Relaxed structures from a DFT study of interstitial C at the 1/2⟨111⟩ edge dislocation in Mo (Im-3m)

They can include metastable forms and reference structures, such as a clean host or a free molecule. Learned potentials proposed many of the starting structures, and made any amorphous part.

The defect in the dipole's cell (CMo609), relaxed in PBEsol with the first 428 atoms held:
610
Lattice="39.4671 0 0 0.48 30.9928 -2.5555 0 0 7.6665" pbc="T T T"
Mo 0.737 15.525 -1.279
Mo 19.166 15.548 -1.276
Mo 3.352 15.666 -1.283
Mo 16.553 15.688 -1.271
Mo 5.978 15.79 -1.285
Mo 13.926 15.808 -1.269
Mo 8.623 15.868 -1.281
Mo 11.278 15.875 -1.274
Mo 19.305 20.083 -1.265
Mo 3.249 20.169 -1.292
Mo 16.651 20.191 -1.264
Mo 5.921 20.255 -1.288
Mo 8.605 20.305 -1.281
Mo 11.294 20.31 -1.274
Mo 13.979 20.27 -1.267
Mo 3.116 24.606 -1.279
Mo 16.776 24.633 -1.279
Mo 5.853 24.684 -1.278
Mo 8.585 24.732 -1.278
Mo 11.314 24.739 -1.277
Mo 14.043 24.704 -1.277
Mo 19.711 28.874 -1.284
Mo 2.982 28.958 -1.275
Mo 16.897 29.002 -1.282
Mo 5.782 29.067 -1.276
Mo 8.563 29.141 -1.276
Mo 14.105 29.103 -1.283
Mo 11.332 29.156 -1.281
Mo 7.921 9.15 -0.061
Mo 0.536 0.027 -0.001
Mo 17.433 0.123 -0.001
Mo 3.369 0.162 -0.002
Mo 6.193 0.287 -0.003
Mo 14.602 0.259 -0.001
Mo 8.998 0.365 -0.001
Mo 11.792 0.355 -0.001
Mo 26 4.092 0.002
Mo 28.751 4.053 -0.001
Mo 31.499 4.063 -0.003
Mo 34.255 4.121 -0.004
Mo 23.237 4.174 0.003
Mo 37.024 4.211 -0.005
Mo 0.342 4.321 -0.009
Mo 20.457 4.281 0.006
Mo 3.151 4.448 -0.015
Mo 17.654 4.41 0.012
Mo 6.005 4.602 -0.018
Mo 14.806 4.567 0.015
Mo 11.882 4.737 0
Mo 8.942 4.756 -0.001
Mo 26.061 8.509 -0.007
Mo 28.769 8.474 -0.003
Mo 31.477 8.481 0.001
Mo 34.185 8.527 0.005
Mo 23.36 8.578 -0.009
Mo 36.887 8.604 0.007
Mo 20.668 8.673 -0.008
Mo 39.581 8.703 0.005
Mo 2.783 8.817 0
Mo 17.996 8.785 -0.003
Mo 15.368 8.926 0.015
Mo 5.402 8.957 -0.021
Mo 10.372 9.237 0.008
Mo 28.786 12.909 -0.006
Mo 31.459 12.915 0.003
Mo 26.12 12.958 -0.013
Mo 34.122 12.977 0.009
Mo 23.472 13.054 -0.015
Mo 36.768 13.08 0.011
Mo 20.845 13.179 -0.012
Mo 39.395 13.207 0.009
Mo 2.541 13.349 0.006
Mo 18.233 13.32 -0.008
Mo 5.145 13.5 0.004
Mo 15.631 13.474 -0.004
Mo 7.76 13.626 0.002
Mo 13.021 13.609 -0.001
Mo 10.391 13.67 0
Mo 20.969 17.727 0.007
Mo 39.271 17.75 -0.011
Mo 2.426 17.883 -0.013
Mo 18.353 17.864 0.012
Mo 5.066 17.995 -0.012
Mo 15.719 17.981 0.014
Mo 7.724 18.072 -0.007
Mo 10.396 18.096 0.002
Mo 13.065 18.064 0.01
Mo 2.286 22.367 -0.008
Mo 15.813 22.448 0.007
Mo 18.508 22.36 0.006
Mo 4.986 22.452 -0.007
Mo 7.693 22.509 -0.004
Mo 10.401 22.529 0.001
Mo 13.109 22.507 0.004
Mo 2.124 26.756 0.004
Mo 18.688 26.756 -0.007
Mo 4.898 26.854 0.002
Mo 7.657 26.924 0.001
Mo 10.407 26.95 0
Mo 13.156 26.926 -0.003
Mo 15.914 26.857 -0.004
Mo 21.696 30.924 -0.001
Mo 38.594 30.931 -0.001
Mo 12.836 9.119 0.058
Mo 4.847 6.682 1.25
Mo 7.726 6.818 1.226
Mo 22.242 2.038 1.281
Mo 36.157 2.006 1.274
Mo 38.969 2.127 1.272
Mo 19.421 2.17 1.283
Mo 2.33 2.26 1.269
Mo 16.58 2.319 1.285
Mo 5.179 2.408 1.269
Mo 8.033 2.543 1.271
Mo 13.721 2.477 1.281
Mo 10.875 2.571 1.279
Mo 25.12 6.316 1.276
Mo 27.85 6.268 1.276
Mo 30.578 6.262 1.276
Mo 33.309 6.298 1.277
Mo 22.385 6.396 1.278
Mo 36.044 6.367 1.277
Mo 19.643 6.496 1.283
Mo 38.785 6.46 1.275
Mo 2.066 6.567 1.267
Mo 16.886 6.612 1.296
Mo 14.068 6.742 1.31
Mo 11.056 6.852 1.3
Mo 27.882 10.699 1.27
Mo 30.571 10.69 1.277
Mo 33.258 10.725 1.284
Mo 22.534 10.842 1.262
Mo 25.2 10.752 1.264
Mo 35.934 10.801 1.29
Mo 38.594 10.906 1.29
Mo 1.764 11.03 1.288
Mo 19.887 10.957 1.265
Mo 17.268 11.093 1.27
Mo 4.369 11.178 1.281
Mo 14.681 11.264 1.281
Mo 6.945 11.353 1.271
Mo 12.107 11.42 1.286
Mo 9.524 11.462 1.274
Mo 22.646 15.356 1.27
Mo 38.463 15.43 1.279
Mo 20.036 15.499 1.276
Mo 1.608 15.573 1.275
Mo 17.425 15.642 1.284
Mo 4.225 15.71 1.271
Mo 6.857 15.822 1.271
Mo 14.804 15.772 1.287
Mo 9.509 15.879 1.276
Mo 12.163 15.86 1.284
Mo 1.477 20.097 1.264
Mo 4.138 20.201 1.263
Mo 14.872 20.248 1.29
Mo 17.538 20.157 1.291
Mo 6.814 20.276 1.27
Mo 9.502 20.311 1.276
Mo 12.19 20.302 1.284
Mo 4.029 24.635 1.277
Mo 17.689 24.604 1.276
Mo 6.765 24.704 1.276
Mo 9.495 24.739 1.278
Mo 12.223 24.732 1.278
Mo 14.953 24.684 1.278
Mo 1.106 28.876 1.282
Mo 3.917 28.997 1.28
Mo 17.833 28.961 1.272
Mo 6.712 29.097 1.28
Mo 12.255 29.145 1.275
Mo 15.033 29.074 1.272
Mo 9.486 29.154 1.278
Mo 37.95 4.246 2.55
Mo 1.275 4.361 2.545
Mo 4.096 4.495 2.539
Mo 6.971 4.659 2.537
Mo 26.964 8.493 2.55
Mo 21.564 8.639 2.547
Mo 24.26 8.552 2.547
Mo 6.254 9.014 2.521
Mo 8.748 9.203 2.507
Mo 27.007 12.936 2.544
Mo 24.353 13.019 2.54
Mo 21.718 13.135 2.542
Mo 19.102 13.271 2.546
Mo 0.676 17.796 2.544
Mo 3.303 17.923 2.542
Mo 5.95 18.025 2.544
Mo 3.185 22.398 2.547
Mo 5.887 22.475 2.549
Mo 19.617 26.718 2.547
Mo 1.48 0.072 2.554
Mo 18.378 0.075 2.554
Mo 4.312 0.206 2.554
Mo 15.544 0.216 2.554
Mo 7.13 0.321 2.553
Mo 12.727 0.331 2.556
Mo 9.93 0.373 2.554
Mo 24.16 4.143 2.558
Mo 26.917 4.074 2.557
Mo 29.666 4.051 2.554
Mo 32.417 4.078 2.552
Mo 35.176 4.148 2.552
Mo 21.386 4.243 2.561
Mo 18.592 4.365 2.566
Mo 15.761 4.51 2.57
Mo 12.871 4.684 2.567
Mo 9.923 4.78 2.555
Mo 29.671 8.472 2.554
Mo 32.38 8.492 2.558
Mo 35.087 8.55 2.561
Mo 37.787 8.635 2.562
Mo 1.008 8.739 2.56
Mo 18.882 8.746 2.551
Mo 3.665 8.86 2.552
Mo 16.235 8.876 2.562
Mo 13.665 9.045 2.599
Mo 11.18 9.222 2.593
Mo 29.677 12.905 2.552
Mo 32.348 12.93 2.561
Mo 35.006 13.008 2.566
Mo 37.646 13.12 2.566
Mo 0.801 13.253 2.564
Mo 3.409 13.399 2.561
Mo 16.498 13.422 2.551
Mo 6.015 13.547 2.559
Mo 13.892 13.569 2.553
Mo 8.635 13.652 2.557
Mo 11.269 13.661 2.556
Mo 19.227 17.82 2.566
Mo 16.6 17.945 2.569
Mo 13.952 18.041 2.567
Mo 8.614 18.086 2.55
Mo 11.287 18.092 2.56
Mo 16.712 22.421 2.562
Mo 8.596 22.52 2.553
Mo 11.304 22.526 2.557
Mo 14.012 22.491 2.56
Mo 3.05 26.791 2.558
Mo 16.837 26.826 2.55
Mo 5.819 26.882 2.557
Mo 8.574 26.938 2.556
Mo 11.323 26.948 2.554
Mo 14.074 26.907 2.552
Mo 39.539 30.976 2.555
Mo 23.177 1.997 3.836
Mo 37.092 2.045 3.829
Mo 20.364 2.124 3.837
Mo 0.443 2.17 3.827
Mo 3.277 2.308 3.824
Mo 17.53 2.267 3.84
Mo 14.674 2.425 3.839
Mo 6.132 2.458 3.825
Mo 8.98 2.568 3.826
Mo 11.822 2.555 3.837
Mo 26.031 6.296 3.831
Mo 28.759 6.262 3.831
Mo 31.488 6.269 3.831
Mo 34.22 6.318 3.832
Mo 23.297 6.366 3.832
Mo 36.957 6.397 3.832
Mo 0.233 6.494 3.828
Mo 20.558 6.461 3.835
Mo 2.987 6.605 3.816
Mo 17.809 6.572 3.845
Mo 5.788 6.724 3.801
Mo 8.73 6.847 3.791
Mo 26.093 10.73 3.821
Mo 28.778 10.691 3.827
Mo 31.467 10.697 3.834
Mo 34.152 10.747 3.842
Mo 23.421 10.809 3.817
Mo 36.823 10.834 3.845
Mo 20.767 10.916 3.819
Mo 39.476 10.945 3.845
Mo 18.138 11.045 3.824
Mo 2.636 11.076 3.842
Mo 5.231 11.236 3.833
Mo 15.54 11.203 3.832
Mo 7.805 11.399 3.826
Mo 12.967 11.376 3.841
Mo 10.387 11.468 3.835
Mo 20.905 15.451 3.829
Mo 39.334 15.478 3.833
Mo 2.48 15.62 3.828
Mo 18.296 15.595 3.837
Mo 15.679 15.732 3.841
Mo 5.101 15.752 3.825
Mo 7.739 15.848 3.828
Mo 13.045 15.837 3.841
Mo 10.394 15.881 3.835
Mo 2.362 20.134 3.819
Mo 18.423 20.121 3.846
Mo 5.028 20.23 3.821
Mo 15.762 20.221 3.846
Mo 7.709 20.293 3.827
Mo 10.398 20.313 3.834
Mo 13.085 20.288 3.841
Mo 2.202 24.575 3.833
Mo 18.602 24.572 3.83
Mo 4.942 24.661 3.832
Mo 7.675 24.72 3.832
Mo 10.405 24.741 3.833
Mo 13.133 24.72 3.833
Mo 15.864 24.66 3.832
Mo 2.045 28.918 3.836
Mo 18.771 28.919 3.827
Mo 4.851 29.034 3.835
Mo 15.964 29.04 3.828
Mo 7.638 29.122 3.835
Mo 13.179 29.128 3.829
Mo 10.409 29.159 3.832
Mo 15.018 6.695 3.86
Mo 12.106 6.833 3.881
Mo 19.324 0.027 5.11
Mo 2.425 0.117 5.11
Mo 5.254 0.248 5.109
Mo 16.488 0.17 5.109
Mo 8.065 0.348 5.109
Mo 13.663 0.298 5.111
Mo 10.86 0.369 5.109
Mo 25.081 4.116 5.113
Mo 27.834 4.061 5.111
Mo 30.582 4.054 5.108
Mo 33.335 4.097 5.107
Mo 22.313 4.207 5.115
Mo 36.099 4.179 5.106
Mo 19.526 4.322 5.119
Mo 38.878 4.283 5.103
Mo 2.211 4.403 5.099
Mo 5.047 4.546 5.093
Mo 16.71 4.458 5.126
Mo 13.843 4.626 5.127
Mo 7.948 4.712 5.099
Mo 10.895 4.772 5.108
Mo 25.16 8.528 5.103
Mo 27.866 8.482 5.106
Mo 30.574 8.474 5.11
Mo 33.283 8.508 5.114
Mo 22.462 8.607 5.102
Mo 35.988 8.576 5.117
Mo 19.774 8.708 5.104
Mo 38.685 8.668 5.117
Mo 1.898 8.776 5.114
Mo 17.114 8.829 5.112
Mo 4.54 8.907 5.101
Mo 14.512 8.981 5.139
Mo 7.095 9.082 5.061
Mo 9.574 9.234 5.087
Mo 27.895 12.919 5.101
Mo 30.568 12.907 5.111
Mo 25.235 12.986 5.096
Mo 33.236 12.951 5.118
Mo 35.888 13.042 5.121
Mo 22.594 13.093 5.096
Mo 19.972 13.224 5.099
Mo 38.521 13.163 5.121
Mo 1.672 13.3 5.119
Mo 4.277 13.45 5.115
Mo 17.365 13.37 5.104
Mo 14.762 13.523 5.107
Mo 6.886 13.59 5.114
Mo 12.146 13.64 5.111
Mo 9.513 13.667 5.112
Mo 1.55 17.84 5.099
Mo 20.099 17.774 5.12
Mo 17.478 17.906 5.124
Mo 4.184 17.96 5.098
Mo 14.837 18.013 5.123
Mo 6.836 18.051 5.101
Mo 9.504 18.094 5.109
Mo 12.177 18.081 5.118
Mo 4.085 22.426 5.103
Mo 17.611 22.392 5.118
Mo 6.79 22.494 5.105
Mo 9.499 22.527 5.11
Mo 12.207 22.519 5.113
Mo 14.913 22.471 5.117
Mo 1.196 26.72 5.116
Mo 3.974 26.824 5.113
Mo 17.761 26.792 5.105
Mo 6.739 26.905 5.112
Mo 9.491 26.947 5.111
Mo 12.239 26.94 5.108
Mo 14.993 26.884 5.107
Mo 20.75 30.972 5.11
Mo 12.011 9.179 5.168
Mo 6.746 6.771 6.35
Mo 21.304 2.08 6.392
Mo 38.03 2.085 6.383
Mo 1.385 2.214 6.382
Mo 18.477 2.218 6.394
Mo 4.227 2.357 6.38
Mo 15.628 2.372 6.396
Mo 7.084 2.505 6.384
Mo 12.77 2.521 6.391
Mo 9.927 2.575 6.386
Mo 24.209 6.34 6.387
Mo 26.94 6.28 6.386
Mo 29.668 6.26 6.387
Mo 32.398 6.281 6.387
Mo 35.132 6.341 6.387
Mo 21.472 6.427 6.389
Mo 37.871 6.428 6.387
Mo 1.149 6.53 6.381
Mo 18.727 6.533 6.397
Mo 3.913 6.644 6.367
Mo 15.956 6.653 6.412
Mo 13.098 6.794 6.433
Mo 9.837 6.851 6.375
Mo 26.987 10.712 6.378
Mo 29.674 10.688 6.385
Mo 32.363 10.709 6.392
Mo 24.31 10.779 6.374
Mo 35.044 10.772 6.399
Mo 21.649 10.878 6.373
Mo 37.71 10.868 6.401
Mo 0.888 10.987 6.401
Mo 19.011 11 6.377
Mo 3.505 11.125 6.396
Mo 16.403 11.146 6.383
Mo 6.089 11.297 6.385
Mo 13.826 11.325 6.396
Mo 8.665 11.438 6.381
Mo 11.248 11.452 6.396
Mo 21.775 15.403 6.383
Mo 37.592 15.383 6.391
Mo 31.506 24.151 -1.495
Mo 29.683 19.538 -1.277
Mo 27.109 19.631 -1.275
Mo 32.267 19.602 -1.278
Mo 24.528 19.788 -1.266
Mo 34.843 19.763 -1.291
Mo 37.439 19.926 -1.297
Mo 21.932 19.951 -1.265
Mo 0.597 20.057 -1.294
Mo 28.182 24.191 -1.261
Mo 25.066 24.299 -1.279
Mo 34.316 24.276 -1.27
Mo 22.263 24.424 -1.28
Mo 37.09 24.397 -1.281
Mo 19.514 24.538 -1.278
Mo 39.839 24.508 -1.281
Mo 28.26 28.446 -1.26
Mo 31.092 28.444 -1.276
Mo 25.401 28.573 -1.267
Mo 33.953 28.551 -1.283
Mo 22.545 28.73 -1.279
Mo 36.8 28.695 -1.282
Mo 39.632 28.833 -1.276
Mo 28.802 17.341 0
Mo 26.18 17.429 0.003
Mo 31.436 17.351 -0.006
Mo 34.057 17.453 -0.009
Mo 23.575 17.577 0.006
Mo 36.662 17.604 -0.01
Mo 28.886 21.82 -0.024
Mo 31.327 21.823 0.028
Mo 26.395 21.954 -0.029
Mo 33.828 21.988 0.009
Mo 23.832 22.12 0.005
Mo 36.413 22.139 -0.014
Mo 21.187 22.252 0.009
Mo 39.067 22.263 -0.013
C 30.126 23.821 -0.004
Mo 30.155 26.138 0
Mo 27.21 26.313 0.032
Mo 33.097 26.338 -0.024
Mo 24.31 26.488 0
Mo 35.982 26.509 -0.001
Mo 21.484 26.633 -0.005
Mo 38.799 26.641 0.002
Mo 30.145 30.632 0
Mo 27.346 30.671 0.006
Mo 32.946 30.683 -0.005
Mo 24.526 30.785 0.004
Mo 35.766 30.798 -0.004
Mo 30.587 1.85 1.275
Mo 25.039 1.927 1.283
Mo 27.818 1.859 1.282
Mo 33.364 1.907 1.273
Mo 27.909 15.14 1.271
Mo 30.562 15.121 1.276
Mo 25.268 15.227 1.268
Mo 33.214 15.179 1.281
Mo 35.847 15.291 1.281
Mo 30.546 19.538 1.275
Mo 27.964 19.582 1.272
Mo 25.389 19.734 1.283
Mo 33.124 19.652 1.268
Mo 35.705 19.819 1.26
Mo 22.801 19.904 1.291
Mo 20.184 20.042 1.291
Mo 38.31 19.971 1.26
Mo 32.194 24.191 1.273
Mo 25.984 24.253 1.262
Mo 35.22 24.318 1.274
Mo 23.186 24.386 1.274
Mo 38.009 24.434 1.274
Mo 1.29 24.542 1.274
Mo 20.431 24.503 1.276
Mo 29.201 28.439 1.279
Mo 26.341 28.532 1.285
Mo 32.032 28.456 1.263
Mo 34.895 28.593 1.268
Mo 23.493 28.679 1.281
Mo 37.744 28.742 1.277
Mo 20.653 28.828 1.273
Mo 28.859 24.143 1.573
Mo 32.312 17.372 2.548
Mo 34.926 17.503 2.546
Mo 37.532 17.652 2.544
Mo 27.231 21.874 2.513
Mo 37.291 22.184 2.54
Mo 0.492 22.3 2.543
Mo 34.052 26.388 2.524
Mo 33.882 30.716 2.547
Mo 29.681 17.328 2.551
Mo 27.05 17.39 2.557
Mo 24.44 17.523 2.56
Mo 21.838 17.677 2.562
Mo 29.705 21.733 2.568
Mo 32.165 21.838 2.6
Mo 34.677 22.036 2.552
Mo 24.7 22.07 2.554
Mo 22.075 22.212 2.565
Mo 19.403 22.326 2.564
Mo 28.152 26.338 2.614
Mo 31.114 26.281 2.554
Mo 25.264 26.429 2.568
Mo 22.419 26.587 2.552
Mo 36.922 26.553 2.552
Mo 39.733 26.681 2.557
Mo 31.078 30.643 2.552
Mo 25.468 30.743 2.56
Mo 28.277 30.653 2.558
Mo 36.707 30.841 2.551
Mo 22.641 30.875 2.558
Mo 28.743 1.847 3.834
Mo 25.967 1.899 3.837
Mo 31.512 1.864 3.829
Mo 34.293 1.936 3.828
Mo 28.793 15.125 3.828
Mo 31.449 15.133 3.833
Mo 26.145 15.191 3.825
Mo 34.095 15.211 3.837
Mo 23.519 15.31 3.826
Mo 36.72 15.337 3.836
Mo 28.82 19.541 3.826
Mo 31.411 19.552 3.838
Mo 26.243 19.667 3.834
Mo 33.987 19.696 3.823
Mo 23.666 19.848 3.843
Mo 36.569 19.875 3.816
Mo 21.06 19.998 3.848
Mo 39.186 20.015 3.815
Mo 30.218 24.163 3.85
Mo 33.355 24.224 3.786
Mo 24.109 24.344 3.83
Mo 36.166 24.359 3.829
Mo 21.345 24.465 3.833
Mo 38.927 24.472 3.828
Mo 30.147 28.452 3.836
Mo 33 28.515 3.814
Mo 24.447 28.624 3.841
Mo 35.847 28.643 3.825
Mo 21.597 28.779 3.831
Mo 38.691 28.787 3.833
Mo 26.938 24.199 3.875
Mo 27.292 28.501 3.854
Mo 30.557 17.331 5.109
Mo 27.926 17.358 5.113
Mo 33.187 17.409 5.103
Mo 25.311 17.477 5.116
Mo 35.796 17.55 5.101
Mo 22.706 17.625 5.118
Mo 38.401 17.702 5.1
Mo 30.493 21.744 5.108
Mo 28.045 21.825 5.066
Mo 32.987 21.906 5.137
Mo 25.546 22.001 5.095
Mo 35.538 22.091 5.1
Mo 22.955 22.167 5.119
Mo 38.177 22.225 5.096
Mo 1.39 22.334 5.1
Mo 20.298 22.291 5.12
Mo 29.195 26.277 5.119
Mo 26.248 26.36 5.146
Mo 32.159 26.352 5.065
Mo 23.367 26.537 5.112
Mo 35.032 26.454 5.097
Mo 37.865 26.599 5.11
Mo 20.547 26.675 5.106
Mo 29.212 30.639 5.115
Mo 26.409 30.704 5.12
Mo 32.014 30.661 5.11
Mo 23.585 30.829 5.115
Mo 34.824 30.756 5.106
Mo 37.65 30.885 5.107
Mo 29.665 1.845 6.388
Mo 26.894 1.875 6.392
Mo 32.437 1.881 6.384
Mo 24.109 1.96 6.394
Mo 35.224 1.969 6.383
Mo 29.679 15.119 6.385
Mo 27.026 15.162 6.38
Mo 32.332 15.152 6.391
Mo 24.392 15.266 6.381
Mo 34.971 15.25 6.393
